Relaxed surfaces of Ti2CN (P4/mmm)

Miller indices refer to the conventional cell with roughly a = 3.0 Å, c = 4.3 Å. A slab's termination, or an adsorbate's site, needn't be the most stable one. Unless it was free, the lattice is the bulk crystal's, which may come from another functional.

A (001) slab with NTi beyond the crystal's formula (C3N4Ti7), relaxed in r2SCAN:
14
Lattice="3.0246 0 0 0 3.0246 0 0 0 27.5251" pbc="T T F"
N 0 0 7.323
Ti 1.512 1.512 7.463
Ti 0 0 9.52
C 1.512 1.512 9.465
N 0 0 11.639
Ti 1.512 1.512 11.611
Ti 0 0 13.763
C 1.512 1.512 13.763
N 0 0 15.886
Ti 1.512 1.512 15.914
Ti 0 0 18.005
C 1.512 1.512 18.06
Ti 1.512 1.512 20.062
N 0 0 20.202
